Relaxed crystal structures

BaCdAs2O7 (P-1), relaxed in r2SCAN:
{"group": "P-1", "cell": {"a": 5.832, "b": 7.311, "c": 7.752, "alpha": 100.28, "beta": 90.7, "gamma": 97.48}, "sites": [["Ba", "2i", 0.1994, 0.2747, 0.4309], ["Cd", "2i", 0.1862, 0.1647, 0.8979], ["As", "2i", 0.2898, 0.669, 0.8993], ["As", "2i", 0.3152, 0.7769, 0.3143], ["O", "2i", 0.0922, 0.8189, 0.8909], ["O", "2i", 0.0954, 0.9047, 0.3173], ["O", "2i", 0.2149, 0.4568, 0.7796], ["O", "2i", 0.2839, 0.6161, 0.1137], ["O", "2i", 0.2878, 0.6458, 0.4696], ["O", "2i", 0.4224, 0.0979, 0.6758], ["O", "2i", 0.4416, 0.2284, 0.1249]]}

NaScAs2O7 (C2), relaxed in r2SCAN:
{"group": "C2", "cell": {"a": 6.961, "b": 8.739, "c": 4.827, "beta": 101.95}, "sites": [["Sc", "2b", 0, 0.315, 0.5], ["Na", "2b", 0, 0.7001, 0.5], ["As", "4c", 0.2142, -0.0161, 0.9141], ["O", "2a", 0, 0.9077, 0], ["O", "4c", 0.3768, 0.9951, 0.2195], ["O", "4c", 0.1686, 0.1524, 0.7533], ["O", "4c", 0.2617, 0.8469, 0.6963]]}

CsGeAs3O6 (R3m), relaxed in r2SCAN:
{"group": "R3m", "cell": {"a": 5.339, "c": 28.93}, "sites": [["Cs", "3a", 0, 0, 0], ["Ge", "3a", 0, 0, 0.7627], ["As", "3a", 0, 0, 0.4243], ["As", "3a", 0, 0, 0.5519], ["As", "3a", 0, 0, 0.2184], ["O", "9b", 0.4987, 0.5013, 0.0603], ["O", "9b", 0.4994, 0.5006, 0.9176]]}

CsGeAs3O6 (R3), relaxed in r2SCAN:
{"group": "R3", "cell": {"a": 6.828, "c": 18.702}, "sites": [["Cs", "3a", 0, 0, 0.75], ["Ge", "3a", 0, 0, 0.0835], ["As", "9b", 0.0912, 0.3075, 0.9391], ["O", "9b", 0.0747, 0.2677, 0.0319], ["O", "9b", 0.2603, 0.1837, 0.9123]]}

KSnAs3O6 (R3), relaxed in r2SCAN:
{"group": "R3", "cell": {"a": 7.111, "c": 17.841}, "sites": [["K", "3a", 0, 0, 0.782], ["Sn", "3a", 0, 0, 0.1147], ["As", "9b", -0.0798, 0.2161, 0.9513], ["O", "9b", -0.0815, 0.1955, 0.0483], ["O", "9b", 0.1794, 0.2462, 0.9239]]}

BaGa4As4O13 (I-4), relaxed in r2SCAN:
{"group": "I-4", "cell": {"a": 10.117, "c": 8.581}, "sites": [["Ba", "2b", 0, 0, 0.5], ["O", "2a", 0, 0, 0], ["Ga", "8g", 0.0368, 0.1552, 0.13], ["As", "8g", 0.0637, 0.2547, 0.7765], ["O", "8g", 0.0672, 0.2745, 0.9793], ["O", "8g", 0.1672, 0.0913, 0.2569], ["O", "8g", 0.8902, 0.1638, 0.2547]]}

CsSnAs3O6 (R3), relaxed in r2SCAN:
{"group": "R3", "cell": {"a": 7.025, "c": 18.735}, "sites": [["Cs", "3a", 0, 0, 0.75], ["Sn", "3a", 0, 0, 0.0953], ["As", "9b", 0.0786, 0.2988, 0.9412], ["O", "9b", 0.0628, 0.2734, 0.0336], ["O", "9b", 0.2514, 0.1857, 0.9162]]}

Cd2As2O7 (C2/m), relaxed in r2SCAN:
{"group": "C2/m", "cell": {"a": 7, "b": 9.065, "c": 4.871, "beta": 101.71}, "sites": [["Cd", "4h", 0, 0.3039, 0.5], ["As", "4i", 0.2271, 0, 0.91], ["O", "2a", 0, 0, 0], ["O", "4i", 0.3852, 0, 0.2168], ["O", "8j", 0.2356, 0.1544, 0.7237]]}
